Relaxed surfaces of Ba16TiOsW6O40 (Cm)

Miller indices refer to the conventional cell with roughly a = 14.9 Å, b = 11.5 Å, c = 11.5 Å, beta = 90.5°. A slab's termination, or an adsorbate's site, needn't be the most stable one. Unless it was free, the lattice is the bulk crystal's, which may come from another functional.

A (20-1) slab (32 Ba, 80 O, 2 Os, 2 Ti and 12 W atoms), relaxed in r2SCAN with the first 53 atoms held:
128
Lattice="11.4976 0 0 -5.7488 13.6518 0 0 0 27.5712" pbc="T T F"
Ti 0 3.527 11.391
O 2.903 0.047 11.838
O 8.595 0.047 11.838
O 0 10.868 11.824
O 5.749 10.857 11.752
O 4.383 4.507 11.862
O 7.114 4.507 11.862
O -1.419 4.568 11.913
O 1.419 4.568 11.913
Ba 0 13.606 11.882
Ba 0 0 11.952
O 5.749 7.121 12.133
Ba -2.918 11.036 12.056
Ba 2.918 11.036 12.056
Ba 2.889 6.803 12.235
Ba 8.609 6.803 12.235
Os 0 9.018 12.173
W 5.749 8.976 12.212
O 0 7.214 12.335
O 0 2.36 13.049
O 5.749 2.371 12.974
Ba 2.804 2.671 13.2
Ba 8.694 2.671 13.2
O 4.362 9.138 13.385
O 7.135 9.138 13.385
O -1.312 9.227 13.408
O 1.312 9.227 13.408
O -1.472 12.531 14.163
O 1.472 12.531 14.163
O -4.251 12.567 14.269
O 4.251 12.567 14.269
Ba 0 5.34 14.406
Ba 5.749 5.527 14.509
O 2.851 5.672 14.656
O 8.646 5.672 14.656
Ba 0 1.242 15.397
Ba 5.749 1.248 15.419
W -2.792 12.694 15.362
W 2.792 12.694 15.362
Ba 5.749 10.616 15.477
O 2.835 0.88 15.553
O 8.663 0.88 15.553
Ba 0 10.628 15.613
O 4.248 3.535 15.755
O 7.249 3.535 15.755
O -1.494 3.556 15.785
O 1.494 3.556 15.785
O 0 7.953 15.797
O 5.749 7.956 15.823
Ba -2.978 8.109 15.794
Ba 2.978 8.109 15.794
O -2.932 10.861 15.89
O 2.932 10.861 15.89
O 4.275 8.623 7.92
O 7.222 8.623 7.92
O -1.437 8.587 8.095
O 1.437 8.587 8.095
Ba 5.749 1.535 8.424
Ba 0 1.639 8.481
O 2.919 1.682 8.461
O 8.578 1.682 8.461
Ba 0 10.771 9.013
W -2.94 8.701 9.075
W 2.94 8.701 9.075
Ba 5.749 10.785 9.09
Ba 0 6.764 9.421
O -2.806 10.502 9.41
O 2.806 10.502 9.41
O 5.749 4.032 9.497
O 0 4.055 9.472
Ba 5.749 6.786 9.454
O -4.296 13.176 9.51
O -1.444 13.231 9.545
O 1.444 13.231 9.545
O 4.296 13.176 9.51
Ba 2.808 4.064 9.602
Ba 8.69 4.064 9.602
O -2.847 6.824 9.61
O 2.847 6.824 9.61
W 2.83 0.584 10.017
W 8.667 0.584 10.017
O 1.503 1.99 10.669
O 9.995 1.99 10.669
O 4.366 2.061 10.694
O 7.131 2.061 10.694
O 4.33 8.787 10.667
O 7.168 8.787 10.667
O -1.316 8.816 10.839
O 1.316 8.816 10.839
W 5.749 3.384 11.339
W 2.894 4.663 16.32
W 8.604 4.663 16.32
O -1.483 12.858 16.896
O 1.483 12.858 16.896
O 4.198 5.949 16.952
O 7.299 5.949 16.952
O -1.461 5.992 16.97
O 1.461 5.992 16.97
O -4.409 12.908 17.051
O 4.409 12.908 17.051
W 0 7.459 17.625
Ti 5.749 7.626 17.708
O 5.749 1.23 18.028
O 0 1.245 18.119
Ba 0 4.004 18.099
O 2.862 3.977 18.148
O 8.636 3.977 18.148
Ba 5.749 4.065 18.129
O -1.401 8.512 18.096
O 1.401 8.512 18.096
O 4.241 8.569 18.137
O 7.256 8.569 18.137
Ba 2.905 1.233 18.176
Ba 8.593 1.233 18.176
O 0 11.159 18.275
O 5.749 11.201 18.436
Ba -2.814 10.873 18.548
Ba 2.814 10.873 18.548
W 0 12.981 18.536
Os 5.749 12.987 18.45
O 0 6.367 19.164
O 5.749 6.369 19.195
Ba 3.013 6.594 19.237
Ba 8.485 6.594 19.237
O -1.422 13.094 19.614
O 1.422 13.094 19.614
O -4.43 13.167 19.624
O 4.43 13.167 19.624

A (010) slab (32 Ba, 80 O, 2 Os, 2 Ti and 12 W atoms), relaxed in r2SCAN with the first 84 atoms held:
128
Lattice="11.5175 0 0 0.1218 14.8481 0 0 0 30.1031" pbc="T T F"
Ba 0 0.084 12.177
O 9.252 1.622 12.177
Os 7.509 2.335 12.177
Ba 3.208 2.461 12.177
O 5.907 3.18 12.177
Ba 10.748 3.858 12.177
O 1.445 5.221 12.177
Ti 3.326 5.977 12.177
Ba 7.114 6.117 12.177
O 4.694 7.273 12.177
Ba 0.061 7.425 12.177
O 9.342 9.112 12.177
Ba 3.369 9.697 12.177
W 7.514 9.749 12.177
O 5.999 10.824 12.177
Ba 10.801 11.26 12.177
O 1.556 12.702 12.177
Ba 7.111 13.42 12.177
W 3.313 13.537 12.177
O 4.766 14.721 12.177
O 7.013 1.185 13.489
O 8.109 3.553 13.505
O 3.953 12.473 13.543
O 3.916 4.973 13.597
O 7.012 8.677 13.564
O 8.241 11.141 13.621
O 9.497 13.602 13.649
O 2.508 14.791 13.6
O 0.961 2.274 13.671
O 9.408 6.07 13.674
O 2.415 7.412 13.706
O 1.021 9.734 13.677
Ba 4.838 7.215 14.948
O 0.102 0.071 15.023
O 3.351 2.071 15.028
O 10.359 3.924 15.012
Ba 1.624 4.924 14.981
O 7.095 5.637 14.994
W 1.652 8.638 15.017
Ba 9.327 8.76 15.008
Ba 5.677 10.911 15.037
W 8.981 12.507 14.969
W 1.591 1.214 15.086
Ba 9.267 1.335 15.095
Ba 5.616 3.487 15.066
W 8.92 5.083 15.134
O 0.163 7.495 15.08
O 3.411 9.495 15.075
O 10.42 11.348 15.091
Ba 1.685 12.348 15.122
O 7.156 13.062 15.109
Ba 4.899 14.639 15.156
O 0.96 2.31 16.426
O 1.022 9.698 16.432
O 9.469 13.494 16.429
O 2.476 14.836 16.397
O 6.951 1.253 16.539
O 8.18 3.717 16.482
O 9.436 6.178 16.454
O 2.447 7.367 16.503
O 3.977 12.397 16.506
O 3.892 5.049 16.56
O 7.074 8.609 16.614
O 8.17 10.977 16.598
Ba 0 0.001 17.926
O 9.281 1.688 17.926
Ba 3.308 2.273 17.926
W 7.453 2.325 17.926
O 5.938 3.4 17.926
Ba 10.741 3.836 17.926
O 1.495 5.277 17.926
Ba 7.051 5.996 17.926
W 3.252 6.113 17.926
O 4.705 7.297 17.926
Ba 0.061 7.508 17.926
O 9.313 9.046 17.926
Os 7.57 9.759 17.926
Ba 3.268 9.885 17.926
O 5.967 10.604 17.926
Ba 10.809 11.282 17.926
O 1.506 12.645 17.926
Ti 3.387 13.401 17.926
Ba 7.175 13.541 17.926
O 4.755 14.697 17.926
O 8.953 4.352 7.893
O 0.667 10.076 7.873
O 9.081 7.215 7.986
O 1.546 7.47 8.07
W 8.827 5.748 8.922
W 1.49 9.02 8.993
Ba 9.324 9.572 9.282
O 3.14 9.66 9.273
Ba 1.557 5.442 9.463
O 7.077 5.853 9.462
Ba 5.997 3.489 9.565
Ba 4.843 7.672 9.649
O 10.137 5.76 10.202
O 0.247 9.271 10.36
O 3.902 4.992 10.594
O 2.335 7.429 10.683
O 7.109 8.629 10.749
O 7.042 1.315 10.784
O 3.872 12.539 10.843
O 8.096 3.708 10.951
O 8.396 11.172 10.953
O 2.184 0.32 11.125
O 2.245 7.744 18.978
O 8.335 3.748 19.15
O 8.157 11.132 19.152
O 3.811 5.115 19.26
O 7.103 8.739 19.319
O 2.274 0.004 19.42
O 7.048 1.205 19.354
O 3.963 12.416 19.509
O 0.186 1.847 19.743
O 10.198 13.184 19.901
Ba 4.782 0.248 20.455
Ba 6.058 10.913 20.538
Ba 1.618 12.866 20.64
O 7.138 13.277 20.641
Ba 9.263 2.148 20.821
O 3.079 2.236 20.83
W 1.429 1.596 21.11
W 8.888 13.172 21.181
O 1.485 0.045 22.033
O 9.142 14.639 22.117
O 0.606 2.652 22.23
O 9.014 11.776 22.21

A (001) slab (16 Ba, 40 O, 1 Os, 1 Ti and 6 W atoms), relaxed in r2SCAN with the first 27 atoms held:
64
Lattice="9.3899 0 0 2.3506 9.0909 0 0 0 26.5164" pbc="T T F"
Ba 3.829 2.965 11.088
Ti 1.048 0.812 11.178
O 5.882 0.948 11.234
O 2.391 5.457 11.234
Ba 9.847 7.625 11.19
O 2.707 0.301 11.776
O 0.969 2.546 11.776
O 8.485 4.843 11.751
O 6.813 7.002 11.751
O 0.014 0.011 12.535
O 5.866 4.542 12.546
Ba 7.754 2.237 12.679
Ba 4.107 6.947 12.679
Ba 4.77 0.04 13.488
Ba 1.233 4.608 13.488
O 3.243 2.511 13.781
O 8.939 6.922 13.811
O 7.431 0.237 14.841
O 2.089 7.135 14.841
O 5.617 2.689 14.904
O 8.957 3.228 14.949
O 4.01 4.765 14.904
Ba 6.879 5.327 14.902
O 5.368 7.864 14.949
Ba 0.913 0.707 14.964
W 9.779 7.572 15.334
Os 3.901 3.021 15.391
O 7.565 2.252 8.048
Ba 5.613 4.346 7.978
O 4.074 6.76 8.048
Ba 11.582 8.968 8.041
O 4.917 1.902 8.865
O 3.073 4.285 8.865
O 10.781 6.437 8.862
O 8.931 8.826 8.862
O 7.394 5.725 9.346
O 1.556 1.205 9.35
W 6.607 1.452 9.446
W 3.06 6.033 9.446
Ba 9.627 3.706 9.467
Ba 5.998 8.393 9.467
O 8.381 1.132 10.305
O 6.664 3.376 10.316
O 4.937 5.606 10.316
O 3.194 7.831 10.305
W 6.818 5.279 11.071
O 3.705 1.141 15.975
O 2.032 3.301 15.975
O 9.533 5.583 16.047
O 7.792 7.832 16.047
W 9.396 3.678 16.746
W 5.914 8.176 16.746
Ba 6.558 1.387 17.053
Ba 2.984 6.002 17.053
O 4.336 3.357 17.167
O 10.178 7.881 17.188
O 9.409 1.927 17.299
O 7.721 4.038 17.334
O 5.842 6.465 17.334
O 4.221 8.627 17.299
O 10.41 4.337 18.207
O 6.805 8.993 18.207
Ba 2.456 1.902 18.307
Ba 8.376 6.486 18.313

A (10-1) slab (48 Ba, 120 O, 3 Os, 3 Ti and 18 W atoms), relaxed in r2SCAN with the first 118 atoms held:
192
Lattice="11.4976 0 0 0 18.7171 0 0 0 31.8401" pbc="T T F"
O 0 8.428 12.112
O 5.749 8.443 12.187
Ba 2.945 8.787 12.225
Ba 8.553 8.787 12.225
O 4.305 0.872 12.327
O 7.193 0.872 12.327
O 1.328 0.959 12.483
O 10.17 0.959 12.483
Ba 5.749 11.705 12.468
Ba 0 11.916 12.503
O 2.898 12.102 12.592
O 8.6 12.102 12.592
O 5.749 3.151 12.69
O 0 3.186 12.753
Ba 2.77 14.779 12.849
Ba 8.727 14.779 12.849
Ba 2.918 3.422 12.916
Ba 8.58 3.422 12.916
O 0 14.645 12.928
O 5.749 14.633 12.904
Os 0 1.56 13.701
W 5.749 1.533 13.752
O 1.5 10.456 14.343
O 9.997 10.456 14.343
O 5.749 18.475 14.299
O 1.472 5.536 14.402
O 10.026 5.536 14.402
O 4.255 10.486 14.365
O 7.242 10.486 14.365
O 4.251 5.605 14.489
O 7.246 5.605 14.489
W 2.84 11.71 14.511
W 8.657 11.71 14.511
Ba 2.889 18.21 14.502
Ba 8.609 18.21 14.502
O 0 18.63 14.458
O 1.529 13.148 14.652
O 9.968 13.148 14.652
O 4.326 13.202 14.653
O 7.171 13.202 14.653
O 4.362 2.078 14.803
O 7.135 2.078 14.803
O 1.312 2.17 14.795
O 10.185 2.17 14.795
Ba 0 8.188 14.792
Ba 5.749 8.175 14.773
W 5.749 14.688 14.778
Ti 0 14.841 14.802
O 4.383 15.922 14.918
O 7.114 15.922 14.918
O 1.419 15.996 14.945
O 10.078 15.996 14.945
O 2.914 7.887 15.042
O 8.584 7.887 15.042
W 2.792 6.091 15.477
W 8.706 6.091 15.477
Ba 5.749 4.171 16.28
Ba 0 4.228 16.404
O 2.903 11.711 16.388
O 8.595 11.711 16.388
Ba 5.749 11.638 16.46
Ba 0 11.704 16.511
O 2.932 4.54 16.588
O 8.566 4.54 16.588
O 5.749 14.281 16.681
O 0 14.295 16.755
Ba 2.804 14.639 16.794
Ba 8.694 14.639 16.794
O 1.444 6.724 16.896
O 10.053 6.724 16.896
Ba 0 17.558 17.037
O 4.421 6.811 17.052
O 7.077 6.811 17.052
Ba 5.749 17.768 17.072
O 2.851 17.954 17.161
O 8.646 17.954 17.161
O 0 9.004 17.258
O 5.749 9.039 17.322
Ba 2.978 1.915 17.418
Ba 8.519 1.915 17.418
O 0 1.768 17.473
O 5.749 1.781 17.496
Ba 2.831 9.275 17.484
Ba 8.666 9.275 17.484
W 0 7.386 18.32
Os 5.749 7.412 18.27
O 0 5.611 18.867
O 1.494 16.339 18.933
O 4.248 16.309 18.912
O 7.249 16.309 18.912
O 10.004 16.339 18.933
O 5.749 5.766 19.026
O 4.277 11.389 18.97
O 7.22 11.389 18.97
Ba 2.86 5.345 19.07
Ba 8.638 5.345 19.07
O 1.497 11.458 19.058
O 10 11.458 19.058
W 2.909 17.563 19.079
W 8.589 17.563 19.079
O 1.423 0.338 19.222
O 4.219 0.283 19.22
O 7.278 0.283 19.22
O 10.075 0.338 19.222
W 0 1.823 19.346
Ba 0 14.028 19.342
Ti 5.749 1.976 19.371
O 1.386 7.931 19.372
O 10.111 7.931 19.372
O 4.437 8.022 19.364
O 7.061 8.022 19.364
Ba 5.749 14.041 19.36
O 1.365 3.057 19.487
O 4.329 3.132 19.514
O 7.168 3.132 19.514
O 10.132 3.057 19.487
O 2.835 13.739 19.61
O 8.663 13.739 19.61
Ba 0 6.314 8.049
Ba 5.749 6.323 8.043
O 2.864 6.452 8.034
O 8.634 6.452 8.034
O 5.749 8.814 8.325
O 0 8.897 8.36
Ba 2.988 9.153 8.522
Ba 8.509 9.153 8.522
O 4.281 4.638 9.668
O 7.217 4.638 9.668
O 1.435 4.705 9.674
O 10.063 4.705 9.674
W 2.9 5.823 9.824
W 8.597 5.823 9.824
O 4.272 18.519 9.807
O 7.226 18.519 9.807
O 1.43 18.543 9.984
O 10.067 18.543 9.984
Ba 0 2.254 10.067
Ba 5.749 2.285 10.139
O 4.253 7.32 10.082
O 7.245 7.32 10.082
O 1.422 7.417 10.066
O 10.076 7.417 10.066
W 0 8.963 10.242
Ti 5.749 8.992 10.275
O 1.359 10.144 10.462
O 4.353 10.115 10.468
O 7.144 10.115 10.468
O 10.139 10.144 10.462
O 2.8 2.076 10.572
O 8.698 2.076 10.572
W 2.934 0.27 10.864
W 8.564 0.27 10.864
O 2.853 5.833 11.723
O 8.644 5.833 11.723
Ba 0 5.822 11.828
Ba 0 17.278 11.815
Ba 5.749 17.299 11.833
Ba 5.749 5.845 11.879
O 2.837 17.381 12
O 8.66 17.381 12
W 2.942 11.937 20.046
W 8.555 11.937 20.046
Ba 0 9.987 20.683
Ba 5.749 10.044 20.79
Ba 0 17.536 20.978
O 2.859 17.547 21.019
O 8.639 17.547 21.019
Ba 5.749 17.606 21.011
O 0 1.345 21.207
Ba 2.997 1.69 21.167
Ba 8.501 1.69 21.167
O 2.83 10.478 21.236
O 8.668 10.478 21.236
O 5.749 1.331 21.254
O 4.296 12.646 21.441
O 7.201 12.646 21.441
O 1.351 12.699 21.545
O 10.146 12.699 21.545
O 5.749 14.901 21.879
Ba 2.887 14.977 21.941
Ba 8.61 14.977 21.941
O 0 14.939 21.983
Os 0 13.208 22.842
W 5.749 13.239 22.894
O 5.749 11.384 23.288
O 0 11.432 23.411
Ba 2.909 11.523 23.555
Ba 8.589 11.523 23.555
O 1.343 13.695 23.922
O 4.331 13.683 23.911
O 7.166 13.683 23.911
O 10.154 13.695 23.922
